Relaxed structures from a DFT study of these cases:
- tetrakis(dimethylamido)hafnium adsorbed on a full inhibitor layer of trimethoxy(propyl)silane (bound by Si(nPr)(OMe)3 + H* → SiC5H13O2* + CH4O; 2.0 per nm²) on amorphous TiO2 with 4.1 OH per nm²
- the reaction O-H* + Hf(NMe2)4 → O-Hf(NMe2)3* + HNMe2 (Hf(NMe2)4 = tetrakis(dimethylamido)hafnium) at a full inhibitor layer of trimethoxy(propyl)silane (bound by Si(nPr)(OMe)3 + H* → SiC5H13O2* + CH4O; 2.0 per nm²) on amorphous TiO2 with 4.1 OH per nm²
- the reaction O-[C5H13O2Si]* + Hf(NMe2)4 → O-Hf(NMe2)3* + [C5H13O2Si]NMe2 (Hf(NMe2)4 = tetrakis(dimethylamido)hafnium) at a full inhibitor layer of trimethoxy(propyl)silane (bound by Si(nPr)(OMe)3 + H* → SiC5H13O2* + CH4O; 2.0 per nm²) on amorphous TiO2 with 4.1 OH per nm²
- tetrakis(dimethylamido)hafnium adsorbed on a full inhibitor layer of trimethoxy(propyl)silane (bound by Si(nPr)(OMe)3 + H* → SiC5H13O2* + CH4O; 2.0 per nm²), less one molecule per cell, on amorphous TiO2 with 4.1 OH per nm²
- the reaction O-H* + Hf(NMe2)4 → O-Hf(NMe2)3* + HNMe2 (Hf(NMe2)4 = tetrakis(dimethylamido)hafnium) at a full inhibitor layer of trimethoxy(propyl)silane (bound by Si(nPr)(OMe)3 + H* → SiC5H13O2* + CH4O; 2.0 per nm²), less one molecule per cell, on amorphous TiO2 with 4.1 OH per nm²
- the reaction O-[C5H13O2Si]* + Hf(NMe2)4 → O-Hf(NMe2)3* + [C5H13O2Si]NMe2* (Hf(NMe2)4 = tetrakis(dimethylamido)hafnium) at a full inhibitor layer of trimethoxy(propyl)silane (bound by Si(nPr)(OMe)3 + H* → SiC5H13O2* + CH4O; 2.0 per nm²), less one molecule per cell, on amorphous TiO2 with 4.1 OH per nm²

They can include metastable forms and reference structures, such as a clean host or a free molecule. Learned potentials proposed many of the starting structures, and made any amorphous part.

A slab (C10H30O79Si2Ti36), relaxed in r2SCAN+rVV10 with the first 47 atoms held:
157
Lattice="13 0 0 -6.5 11.2583 0 0 0 30" pbc="T T F"
O 7.145 3.862 6
O -3.152 5.491 6.403
O 4.19 3.112 6.476
O 3.922 0.177 6.751
Ti 8.773 4.061 6.781
O -2.293 8.465 6.923
O 9.6 2.466 7.042
Ti 5.65 3.967 7.07
Ti -2.344 6.75 7.475
Ti 3.905 1.723 7.724
O 5.365 5.664 7.66
Ti -2.189 10.043 7.885
O -0.652 6.258 7.987
Ti 9.406 1.253 8.396
O 8.118 4.448 8.43
O 4.618 8.38 8.356
O 4.009 11.092 8.418
O 5.609 2.754 8.466
O 7.615 0.843 8.588
O 2.293 1.978 8.579
O -0.467 9.516 8.633
O -3.709 9.711 8.83
Ti 5.281 6.845 9.042
O 4.681 0.531 9.054
O -3.212 6.684 9.059
O 7.301 7.459 9.077
O 1.489 4.777 9.332
O 6.505 10.214 9.357
Ti 4.756 9.804 9.48
Ti 6.247 1.338 9.596
Ti 8.244 5.801 9.605
Ti 0.101 5.889 9.558
Ti -5.105 9.102 9.731
O 9.809 2.031 9.945
O 3.756 6.204 9.909
Ti 1.299 1.832 10.098
Ti 0.307 9.35 10.187
O 2.165 9.78 10.227
O -0.526 1.768 10.281
O 6.402 5.481 10.282
O 0.693 7.411 10.531
Ti 2.87 4.807 10.566
O -1.097 5.112 10.661
O 4.293 3.589 10.766
O 5.373 8.192 10.752
O -0.17 11.157 10.923
O 1.778 0.325 10.963
O 6.783 2.572 11.069
Ti 10.991 1.417 11.2
O 8.896 5.041 11.156
O 1.809 3.082 11.343
O -1.384 8.982 11.272
O 4.379 10.716 11.282
Ti 5.806 4.264 11.447
O -4.384 8.745 11.422
Ti -2.456 4.946 11.831
Ti 2.659 10.124 11.962
O 10.689 3.053 12.139
O 1.968 5.523 12.101
O 8.765 0.71 12.169
Ti 1.517 7.301 12.29
Ti -2.838 8.571 12.322
O 4.696 5.598 12.371
Ti 5.09 7.518 12.376
O 3.123 8.146 12.367
O 0.92 9.353 12.42
O -2.436 6.762 12.523
Ti -0.76 10.439 12.606
Ti 2.142 0.082 12.732
Ti 7.459 1.85 12.677
O -2.697 10.604 12.731
O 6.815 7.01 12.96
O 11.901 1.183 13.082
Ti 1.876 3.394 13.209
O 6.338 3.893 13.317
O 6.244 0.754 13.457
O 5.449 8.979 13.514
O 2.155 1.645 13.599
O -5.562 10.329 13.609
O -2.202 4.751 13.777
O 0.461 6.861 13.824
Ti -1.454 2.986 13.865
O 0.259 3.682 13.93
H 0.19 5.931 13.908
Ti 7.328 8.375 14.009
O -1.162 9.167 13.975
Ti 5.338 10.817 13.985
O 8.384 2.597 14.117
O -3.763 8.167 14.054
O 3.489 10.546 14.149
O 3.256 4.024 14.222
Ti 4.785 4.952 14.197
Ti -2.921 6.425 14.423
O 4.379 6.684 14.67
H 7.117 0.349 14.922
O 8.545 5.585 15.006
Ti 7.498 4.137 15.057
Ti -0.341 8.235 15.233
O 1.469 8.776 15.241
O 10.785 2.442 15.38
O -1.612 6.853 15.536
O 7.845 0.32 15.57
O 5.897 11.236 15.624
O 5.879 4.65 15.689
O 6.794 8.008 15.681
Ti 9.076 1.839 15.798
Ti 2.632 9.993 15.805
H 1.661 2.076 15.918
H 2.941 0.019 16.075
Ti 5.064 7.573 16.124
H -3.695 9.505 16.148
O 4.072 9.034 16.427
O 8.173 3.173 16.532
H 0.208 2.769 16.599
C -3.782 10.425 16.728
C 1.011 2.052 16.799
O -0.659 9.129 16.812
Si 0.286 0.36 16.944
O 9.763 0.415 16.911
H 3.251 3.744 17.015
H 10.644 0.384 17.341
O -5.082 10.514 17.3
H 5.586 0.889 17.404
H 1.792 4.593 17.509
H 5.319 5.68 17.55
H -3.043 10.398 17.529
O 4.959 6.575 17.631
C 2.51 3.826 17.813
O 1.705 9.623 17.835
C 1.808 2.491 18.034
H -0.212 6.455 17.982
H 7.173 1.073 18.101
O 12.188 0.279 18.172
Si 0.072 9.411 18.22
H 2.553 1.727 18.285
C 6.118 0.946 18.361
H 1.469 6.883 18.413
H 5.789 3.077 18.558
H 3.019 4.178 18.713
H 3.552 9.37 18.7
C 0.436 6.841 18.776
H 1.138 2.559 18.897
C 2.579 9.767 18.976
C 5.647 2.165 19.141
C -0.56 10.889 19.128
O -0.01 8.121 19.215
H 2.667 10.822 19.238
H 5.927 9.786 19.267
H 4.588 2.085 19.397
H -1.615 10.725 19.376
C 5.924 10.868 19.41
H 0.392 6.157 19.623
H 2.178 9.201 19.818
H -6.116 11.167 19.836
H 6.205 2.27 20.074
H -0.042 10.945 20.094
H 5.126 11.146 20.098

A slab (C10H30O79Si2Ti36), relaxed in r2SCAN+rVV10 with the first 47 atoms held:
157
Lattice="13 0 0 -6.5 11.2583 0 0 0 30" pbc="T T F"
O 7.145 3.862 6
O -3.152 5.491 6.403
O 4.19 3.112 6.476
O 3.922 0.177 6.751
Ti 8.773 4.061 6.781
O -2.293 8.465 6.923
O 9.6 2.466 7.042
Ti 5.65 3.967 7.07
Ti -2.344 6.75 7.475
Ti 3.905 1.723 7.724
O 5.365 5.664 7.66
Ti -2.189 10.043 7.885
O -0.652 6.258 7.987
Ti 9.406 1.253 8.396
O 8.118 4.448 8.43
O 4.618 8.38 8.356
O 4.009 11.092 8.418
O 5.609 2.754 8.466
O 7.615 0.843 8.588
O 2.293 1.978 8.579
O -0.467 9.516 8.633
O -3.709 9.711 8.83
Ti 5.281 6.845 9.042
O 4.681 0.531 9.054
O -3.212 6.684 9.059
O 7.301 7.459 9.077
O 1.489 4.777 9.332
O 6.505 10.214 9.357
Ti 4.756 9.804 9.48
Ti 6.247 1.338 9.596
Ti 8.244 5.801 9.605
Ti 0.101 5.889 9.558
Ti -5.105 9.102 9.731
O 9.809 2.031 9.945
O 3.756 6.204 9.909
Ti 1.299 1.832 10.098
Ti 0.307 9.35 10.187
O 2.165 9.78 10.227
O -0.526 1.768 10.281
O 6.402 5.481 10.282
O 0.693 7.411 10.531
Ti 2.87 4.807 10.566
O -1.097 5.112 10.661
O 4.293 3.589 10.766
O 5.373 8.192 10.752
O -0.17 11.157 10.923
O 1.778 0.325 10.963
O 6.781 2.569 11.063
Ti 10.99 1.413 11.198
O 8.886 5.046 11.161
O 1.814 3.086 11.332
O -1.383 8.992 11.287
O 4.384 10.708 11.299
Ti 5.81 4.257 11.44
O -4.373 8.703 11.399
Ti -2.464 4.952 11.826
Ti 2.645 10.134 11.965
O 10.686 3.059 12.117
O 1.971 5.516 12.103
O 8.753 0.715 12.158
Ti 1.514 7.299 12.285
Ti -2.853 8.566 12.32
O 4.707 5.584 12.38
Ti 5.072 7.504 12.372
O 3.116 8.134 12.352
O 0.918 9.347 12.42
O -2.426 6.765 12.53
Ti -0.777 10.429 12.613
Ti 2.1 0.07 12.74
Ti 7.438 1.846 12.678
O -2.723 10.591 12.746
O 6.821 7.025 12.94
O 11.872 1.189 13.084
Ti 1.841 3.407 13.193
O 6.347 3.865 13.309
O -5.738 10.28 13.346
O 6.235 0.75 13.466
O 2.023 1.647 13.578
O 5.361 8.899 13.608
Ti -1.475 2.996 13.844
O -2.27 4.739 13.77
O 0.457 6.831 13.818
O 0.22 3.748 13.891
H 0.187 5.898 13.885
Ti 5.329 10.789 13.937
O -3.774 8.184 14.045
Ti 7.313 8.382 13.987
O -1.13 9.192 14.021
O 8.387 2.581 14.12
O 3.469 10.553 14.116
O 3.253 3.963 14.208
Ti 4.775 4.903 14.197
Ti -2.948 6.428 14.416
O 4.34 6.614 14.684
H 7.092 0.34 15.01
O 8.515 5.594 15.015
Ti 7.501 4.126 15.06
Ti -0.312 8.181 15.221
O 1.493 8.746 15.214
O 10.794 2.443 15.367
H 3.865 0.642 15.469
O -1.626 6.831 15.513
O 7.837 0.313 15.639
O 5.98 11.18 15.589
O 5.873 4.606 15.685
O 6.808 7.989 15.666
O -4.427 10.875 15.662
Ti 9.081 1.837 15.776
Ti 2.641 9.973 15.775
H 0.454 2.658 16.046
H -2.516 10.206 16.01
Ti 5.068 7.565 16.073
C -3.087 11.127 16.099
O 4.087 9.029 16.385
Si 0.815 0.281 16.495
H 2.093 2.319 16.503
O 8.191 3.166 16.533
O 9.91 0.399 16.808
H 10.879 0.383 16.772
C 1.052 2.104 16.774
O -0.568 8.981 16.857
H 3.44 0.204 17.141
H 5.358 5.699 17.519
O 4.995 6.593 17.599
H -4.947 8.998 17.686
H -1.309 3.184 17.805
O 1.791 9.663 17.817
H 0.007 6.363 17.967
O -5.802 10.881 17.978
C 0.758 2.645 18.18
H 1.126 3.675 18.24
Si 0.193 9.31 18.238
H 1.697 6.789 18.369
H 6.412 9 18.359
C 7.372 9.523 18.359
H 5.895 0.309 18.45
C -0.722 2.62 18.535
H 11.896 1.596 18.554
H 3.67 9.511 18.65
C 0.672 6.739 18.753
H -2.594 9.97 18.776
H 1.32 2.07 18.921
C 2.684 9.865 18.941
C -0.593 10.712 19.139
O 0.231 8.011 19.222
H 2.729 10.926 19.181
H 3.712 1.152 19.401
H -5.223 9.508 19.373
H -0.901 3.054 19.521
H 0.645 6.044 19.591
C -2.021 10.392 19.608
H 2.326 9.291 19.796
H 0.023 11.02 19.991
C 3.757 0.359 20.153
H 2.732 0.126 20.448
H -1.982 9.61 20.37
H 4.278 0.764 21.024

A slab (C18H54HfN4O79Si2Ti36), relaxed in r2SCAN+rVV10 with the first 47 atoms held:
194
Lattice="13 0 0 -6.5 11.2583 0 0 0 32.5" pbc="T T F"
O 7.145 3.862 6
O -3.152 5.491 6.403
O 4.19 3.112 6.476
O 3.922 0.177 6.751
Ti 8.773 4.061 6.781
O -2.293 8.465 6.923
O 9.6 2.466 7.042
Ti 5.65 3.967 7.07
Ti -2.344 6.75 7.476
Ti 3.905 1.723 7.724
O 5.365 5.664 7.66
Ti -2.189 10.043 7.885
O -0.652 6.258 7.987
Ti 9.406 1.253 8.396
O 8.118 4.448 8.43
O 4.618 8.38 8.356
O 4.009 11.092 8.418
O 5.609 2.754 8.466
O 7.615 0.843 8.588
O 2.293 1.978 8.579
O -0.467 9.516 8.633
O -3.709 9.711 8.83
Ti 5.281 6.845 9.042
O 4.681 0.531 9.054
O -3.212 6.684 9.059
O 7.301 7.459 9.077
O 1.489 4.777 9.332
O 6.505 10.214 9.358
Ti 4.756 9.804 9.48
Ti 6.247 1.338 9.596
Ti 8.244 5.801 9.605
Ti 0.101 5.889 9.558
Ti -5.105 9.102 9.731
O 9.809 2.031 9.945
O 3.756 6.204 9.909
Ti 1.299 1.832 10.098
Ti 0.307 9.35 10.187
O 2.165 9.78 10.227
O -0.526 1.768 10.281
O 6.402 5.481 10.282
O 0.693 7.411 10.531
Ti 2.87 4.807 10.566
O -1.097 5.112 10.661
O 4.293 3.589 10.766
O 5.373 8.192 10.752
O -0.17 11.157 10.923
O 1.778 0.325 10.963
O 6.78 2.573 11.05
Ti 10.99 1.412 11.197
O 8.892 5.043 11.157
O -1.376 8.985 11.292
O 4.383 10.706 11.288
O 1.815 3.074 11.351
Ti 5.81 4.264 11.449
O -4.381 8.722 11.411
Ti -2.46 4.947 11.828
Ti 2.653 10.133 11.961
O 10.692 3.054 12.121
O 1.976 5.524 12.098
O 8.762 0.708 12.153
Ti 1.522 7.3 12.289
Ti -2.849 8.568 12.322
O 4.71 5.598 12.42
Ti 5.1 7.52 12.373
O 3.129 8.137 12.385
O 0.925 9.35 12.426
O -2.43 6.762 12.526
Ti -0.757 10.431 12.618
Ti 2.141 0.093 12.733
Ti 7.448 1.857 12.666
O -2.703 10.596 12.74
O 6.817 7.016 12.976
O 11.894 1.183 13.068
Ti 1.871 3.389 13.218
O 6.406 3.869 13.278
O 6.249 0.76 13.454
O 5.429 8.965 13.531
O 2.113 1.642 13.635
O -5.572 10.318 13.559
Ti -1.458 2.985 13.846
O -2.248 4.734 13.774
O 0.46 6.858 13.819
O 0.242 3.712 13.908
H 0.189 5.927 13.895
Ti 7.325 8.389 14.021
O -1.133 9.204 14.027
Ti 5.323 10.813 13.972
O 8.426 2.553 14.106
O -3.756 8.177 14.053
O 3.249 4.017 14.231
Ti 4.792 4.936 14.238
O 3.483 10.569 14.175
Ti -2.935 6.423 14.417
O 4.437 6.576 14.885
H 7.124 0.347 14.967
Ti 7.552 4.093 15.01
O 8.521 5.601 15.008
Ti -0.328 8.209 15.248
O 1.47 8.749 15.277
O 10.821 2.421 15.372
O -1.611 6.821 15.518
O 7.837 0.319 15.63
O 5.949 11.251 15.583
O 5.909 4.441 15.671
O 6.838 8.087 15.707
H -3.464 9.928 15.706
H 3.004 0.449 15.792
Ti 9.118 1.803 15.789
Ti 2.642 9.969 15.84
H 0.285 2.721 16.151
Ti 5.156 7.589 16.286
C -3.577 10.784 16.376
O 8.247 3.162 16.511
O 4.05 9.024 16.463
H 1.894 2.23 16.588
Si 0.366 0.369 16.882
O 9.813 0.397 16.922
C 0.846 2.168 16.906
O -0.652 9.002 16.883
O -4.817 10.693 17.068
H -2.762 10.753 17.101
H -3.921 7.684 17.157
H 10.707 0.305 17.305
H 5.604 4.336 17.419
H 9.825 5.317 17.399
H -1.222 3.82 17.778
O 5.272 6.758 17.811
H 3.54 3.317 17.945
H -0.128 6.273 17.886
O 1.694 9.659 17.873
H 5.632 2.093 17.984
H 1.578 6.773 18.089
O 5.849 11.229 18.106
H 1.226 3.809 18.248
C -4.165 7.627 18.227
C 0.659 2.872 18.261
H 3.551 5.067 18.271
Si 0.11 9.245 18.278
N 5.434 4.147 18.416
C 9.459 5.334 18.435
H 8.063 8.376 18.418
H 5.757 0.182 18.635
H 11.594 2.288 18.627
H 7.095 2.864 18.616
C -0.799 3.194 18.567
C 3.971 4.107 18.569
N 8.395 6.297 18.601
C 0.613 6.654 18.599
C 6.012 2.828 18.703
H 9.129 4.321 18.675
H 3.567 9.578 18.723
H -3.262 7.905 18.789
C 2.564 9.889 19.004
H 1.091 2.274 19.074
H -2.684 5.58 19.082
O 0.177 7.88 19.174
H -2.698 9.899 19.161
Hf 6.542 5.988 19.325
C -0.647 10.578 19.304
H 2.561 10.949 19.26
H 0.729 5.924 19.401
C 6.253 10.844 19.42
H -0.898 3.73 19.513
H 6.143 9.761 19.532
H 3.712 3.901 19.61
H -5.703 11.109 19.607
H 5.742 2.519 19.712
H 3.652 0.997 19.909
H 2.224 9.294 19.854
C -2.009 10.256 19.931
H 12.12 0.102 20.145
H 3.954 7.561 20.072
H 0.057 10.888 20.085
N 5.998 7.585 20.51
C 3.867 0.2 20.628
H -1.895 9.429 20.639
H 8.922 4.281 20.867
N 6.878 4.74 20.948
C 4.638 7.91 20.852
H 4.486 8.997 20.961
H -3.571 11.19 21.119
H 7.949 7.735 21.274
H 4.537 0.61 21.389
H 7.895 2.921 21.361
C 8.026 4.017 21.431
H 4.852 5.06 21.429
C 6.921 7.989 21.549
H 6.883 9.078 21.716
H 5.423 3.419 21.78
C 5.721 4.484 21.773
H 4.327 7.458 21.81
H 8.227 4.24 22.491
H 6.706 7.504 22.516
H 5.892 4.769 22.823

A slab (C16H47HfN3O79Si2Ti36), relaxed in r2SCAN+rVV10 with the first 47 atoms held:
184
Lattice="13 0 0 -6.5 11.2583 0 0 0 32.5" pbc="T T F"
O 7.145 3.862 6
O -3.152 5.491 6.403
O 4.19 3.112 6.476
O 3.922 0.177 6.751
Ti 8.773 4.061 6.781
O -2.293 8.465 6.923
O 9.6 2.466 7.042
Ti 5.65 3.967 7.07
Ti -2.344 6.75 7.476
Ti 3.905 1.723 7.724
O 5.365 5.664 7.66
Ti -2.189 10.043 7.885
O -0.652 6.258 7.987
Ti 9.406 1.253 8.396
O 8.118 4.448 8.43
O 4.618 8.38 8.356
O 4.009 11.092 8.418
O 5.609 2.754 8.466
O 7.615 0.843 8.588
O 2.293 1.978 8.579
O -0.467 9.516 8.633
O -3.709 9.711 8.83
Ti 5.281 6.845 9.042
O 4.681 0.531 9.054
O -3.212 6.684 9.059
O 7.301 7.459 9.077
O 1.489 4.777 9.332
O 6.505 10.214 9.358
Ti 4.756 9.804 9.48
Ti 6.247 1.338 9.596
Ti 8.244 5.801 9.605
Ti 0.101 5.889 9.558
Ti -5.105 9.102 9.731
O 9.809 2.031 9.945
O 3.756 6.204 9.909
Ti 1.299 1.832 10.098
Ti 0.307 9.35 10.187
O 2.165 9.78 10.227
O -0.526 1.768 10.281
O 6.402 5.481 10.282
O 0.693 7.411 10.531
Ti 2.87 4.807 10.566
O -1.097 5.112 10.661
O 4.293 3.589 10.766
O 5.373 8.192 10.752
O -0.17 11.157 10.923
O 1.778 0.325 10.963
O 6.78 2.581 11.076
Ti 10.991 1.409 11.197
O 8.89 5.037 11.156
O -1.373 8.981 11.286
O 4.382 10.711 11.278
O 1.81 3.078 11.35
O -4.393 8.729 11.419
Ti 5.801 4.272 11.451
Ti -2.459 4.937 11.823
Ti 2.663 10.115 11.957
O 10.692 3.045 12.13
O 1.97 5.523 12.099
O 8.778 0.704 12.153
Ti 1.524 7.303 12.284
Ti -2.847 8.565 12.309
O 4.688 5.6 12.361
Ti 5.097 7.522 12.388
O 3.126 8.151 12.362
O 0.925 9.347 12.421
O -2.434 6.759 12.506
Ti -0.76 10.43 12.622
Ti 2.157 0.107 12.733
Ti 7.472 1.833 12.658
O -2.698 10.592 12.73
O 6.821 7.03 12.948
O 11.909 1.182 13.08
Ti 1.88 3.402 13.218
O 6.312 3.934 13.349
O 6.241 0.761 13.445
O 5.447 8.996 13.535
O 2.183 1.663 13.622
O -5.55 10.35 13.59
O -2.21 4.742 13.76
O 0.469 6.846 13.817
Ti -1.453 2.982 13.856
O 0.261 3.688 13.931
H 0.193 5.917 13.891
O -3.738 8.179 14.042
Ti 7.356 8.409 13.982
O -1.126 9.212 14.033
Ti 5.326 10.831 14.009
O 8.385 2.619 14.077
O 3.243 4.068 14.245
Ti 4.776 4.984 14.2
O 3.482 10.591 14.16
Ti -2.919 6.419 14.402
O 4.391 6.723 14.599
H 7.086 0.365 14.909
Ti 7.497 4.144 15.036
O 8.539 5.584 14.988
Ti -0.309 8.192 15.228
O 1.49 8.759 15.252
O 10.782 2.438 15.364
O -1.609 6.815 15.502
O 7.815 0.336 15.557
O 5.933 11.245 15.638
O 5.871 4.669 15.746
O 6.848 8.07 15.656
Ti 9.066 1.832 15.767
Ti 2.608 10.021 15.823
H -3.761 10.795 15.869
Ti 5.076 7.679 16.034
H 1.881 1.928 16.18
H 4.357 2.576 16.25
H 0.334 2.708 16.382
O 4.065 9.129 16.421
O 8.148 3.154 16.488
H -3.839 9.152 16.536
H 5.561 1.327 16.645
C -3.894 10.211 16.787
O 9.729 0.45 16.922
C 1.034 2.022 16.869
O -0.594 8.905 16.891
Si 0.266 0.342 16.999
C 4.828 2.033 17.073
H 0.991 6.106 17.23
H 10.607 0.405 17.363
O 4.983 6.643 17.426
O -5.144 10.47 17.416
H -3.08 10.456 17.471
H 4.048 1.424 17.555
H -3.912 6.916 17.758
H 2.398 7.077 17.754
O 1.701 9.665 17.886
N 5.444 2.934 18.011
H 2.252 3.397 18.006
Hf 5.828 4.938 18.125
C 1.501 6.552 18.094
H 7.449 7.483 18.087
O 12.121 0.251 18.182
C 1.495 2.63 18.205
H 9.719 4.632 18.289
Si 0.243 8.91 18.27
H -0.131 4.044 18.43
C 8.229 6.808 18.441
N 7.776 5.43 18.485
H 3.594 9.537 18.691
H 6.836 1.524 18.763
H 2.007 1.873 18.813
H 1.806 5.747 18.763
O 0.623 7.418 18.808
H -2.504 8.689 18.943
C 0.351 3.247 19.002
H 8.531 3.53 18.988
C 8.843 4.574 18.953
C 2.597 9.839 19.004
C 6.05 2.217 19.11
H -0.977 10.766 19.137
H -0.418 2.511 19.238
H 2.596 10.887 19.303
H 8.56 7.154 19.433
H 5.964 9.908 19.461
C 5.872 10.996 19.49
C -0.739 9.783 19.559
H 5.31 1.626 19.674
H 6.505 2.909 19.83
H 2.282 9.21 19.84
H 0.292 0.156 19.904
H 0.709 3.679 19.939
N 4.92 5.189 19.949
C -2.047 9.037 19.875
H 9.177 4.869 19.96
H -3.314 10.787 20.026
H 11.535 0.02 20.128
H 3.751 3.46 20.082
H 5.906 7.038 20.139
H -1.822 8.136 20.452
H -0.172 9.973 20.476
C 3.94 4.383 20.633
C 5.139 6.44 20.641
C -3.046 9.91 20.623
H 2.978 4.914 20.741
H 4.22 7.05 20.683
H -3.967 9.364 20.841
H -2.63 10.266 21.569
H 4.265 4.117 21.652
H 5.473 6.281 21.679

A slab (C10H30O79Si2Ti36), relaxed in r2SCAN+rVV10 with the first 47 atoms held:
157
Lattice="13 0 0 -6.5 11.2583 0 0 0 30" pbc="T T F"
O 7.145 3.862 6
O -3.152 5.491 6.403
O 4.19 3.112 6.476
O 3.922 0.177 6.751
Ti 8.773 4.061 6.781
O -2.293 8.465 6.923
O 9.6 2.466 7.042
Ti 5.65 3.967 7.07
Ti -2.344 6.75 7.475
Ti 3.905 1.723 7.724
O 5.365 5.664 7.66
Ti -2.189 10.043 7.885
O -0.652 6.258 7.987
Ti 9.406 1.253 8.396
O 8.118 4.448 8.43
O 4.618 8.38 8.356
O 4.009 11.092 8.418
O 5.609 2.754 8.466
O 7.615 0.843 8.588
O 2.293 1.978 8.579
O -0.467 9.516 8.633
O -3.709 9.711 8.83
Ti 5.281 6.845 9.042
O 4.681 0.531 9.054
O -3.212 6.684 9.059
O 7.301 7.459 9.077
O 1.489 4.777 9.332
O 6.505 10.214 9.357
Ti 4.756 9.804 9.48
Ti 6.247 1.338 9.596
Ti 8.244 5.801 9.605
Ti 0.101 5.889 9.558
Ti -5.105 9.102 9.731
O 9.809 2.031 9.945
O 3.756 6.204 9.909
Ti 1.299 1.832 10.098
Ti 0.307 9.35 10.187
O 2.165 9.78 10.227
O -0.526 1.768 10.281
O 6.402 5.481 10.282
O 0.693 7.411 10.531
Ti 2.87 4.807 10.566
O -1.097 5.112 10.661
O 4.293 3.589 10.766
O 5.373 8.192 10.752
O -0.17 11.157 10.923
O 1.778 0.325 10.963
O 6.783 2.574 11.068
Ti 10.991 1.416 11.2
O 8.899 5.04 11.156
O 1.807 3.084 11.342
O -1.379 8.981 11.279
O 4.377 10.717 11.276
Ti 5.806 4.265 11.447
O -4.387 8.74 11.422
Ti -2.454 4.944 11.833
Ti 2.661 10.126 11.959
O 10.693 3.049 12.141
O 1.969 5.525 12.101
O 8.767 0.708 12.173
Ti 1.521 7.303 12.289
Ti -2.843 8.568 12.32
O 4.698 5.603 12.369
Ti 5.092 7.523 12.38
O 3.127 8.148 12.369
O 0.922 9.353 12.42
O -2.434 6.76 12.523
Ti -0.758 10.435 12.61
Ti 2.148 0.085 12.731
Ti 7.458 1.849 12.674
O -2.696 10.595 12.733
O 6.819 7.014 12.96
O 11.907 1.175 13.09
Ti 1.878 3.396 13.211
O 6.335 3.897 13.317
O 6.24 0.758 13.452
O 5.46 8.991 13.51
O 2.167 1.65 13.592
O -5.548 10.333 13.62
O -2.199 4.749 13.777
O 0.466 6.865 13.826
Ti -1.453 2.983 13.868
O 0.261 3.678 13.938
H 0.189 5.936 13.907
Ti 7.337 8.376 14.009
O -1.144 9.185 13.999
Ti 5.35 10.82 14.01
O 8.383 2.602 14.113
O -3.753 8.173 14.054
O 3.255 4.035 14.222
Ti 4.786 4.957 14.195
O 3.502 10.556 14.163
Ti -2.916 6.426 14.422
O 4.39 6.695 14.664
H 7.114 0.344 14.921
O 8.549 5.588 15.007
Ti 7.499 4.142 15.055
Ti -0.328 8.232 15.241
O 1.481 8.775 15.248
O 10.788 2.436 15.38
O -1.606 6.851 15.533
O 7.842 0.318 15.569
O 5.881 4.654 15.687
O 6.804 8.006 15.679
O 5.926 11.222 15.654
Ti 9.07 1.84 15.794
Ti 2.64 9.997 15.813
H -3.902 10.241 15.905
H 2.066 1.705 16.042
Ti 5.072 7.575 16.126
H 0.61 2.641 16.248
O 4.084 9.038 16.426
O 8.169 3.175 16.529
C 1.249 1.905 16.746
O -0.638 9.094 16.84
O 9.752 0.427 16.912
Si 0.295 0.34 16.986
C -3.967 10.068 16.983
H 3.548 3.465 17.142
H 2.121 4.491 17.199
H -3.775 9.011 17.169
H 10.639 0.445 17.341
H 5.595 0.83 17.477
H 5.313 5.662 17.509
O -5.254 10.389 17.504
H -3.196 10.665 17.478
O 4.958 6.557 17.616
C 2.685 3.736 17.754
O 1.735 9.614 17.842
H -0.116 6.405 17.924
C 1.817 2.514 18.035
O 12.128 0.487 18.144
H 7.189 1.005 18.155
Si 0.112 9.355 18.241
C 6.138 0.874 18.428
H 1.565 6.844 18.351
H 2.405 1.763 18.577
H 0.992 2.794 18.699
H 5.815 3.004 18.661
H 3.054 4.196 18.673
C 0.536 6.778 18.722
H 3.616 9.522 18.67
C 2.609 9.793 18.977
C 5.676 2.082 19.23
O 0.076 8.039 19.203
C -0.533 10.806 19.18
H 2.586 10.836 19.297
H -1.589 10.631 19.42
C 12.327 0.201 19.527
H 4.618 2.002 19.494
H 0.51 6.069 19.549
H 6.109 10.415 19.666
H 2.287 9.141 19.792
H 0.107 0.84 19.946
H 11.39 0.402 20.047
H -0.018 10.854 20.147
H 6.243 2.173 20.16
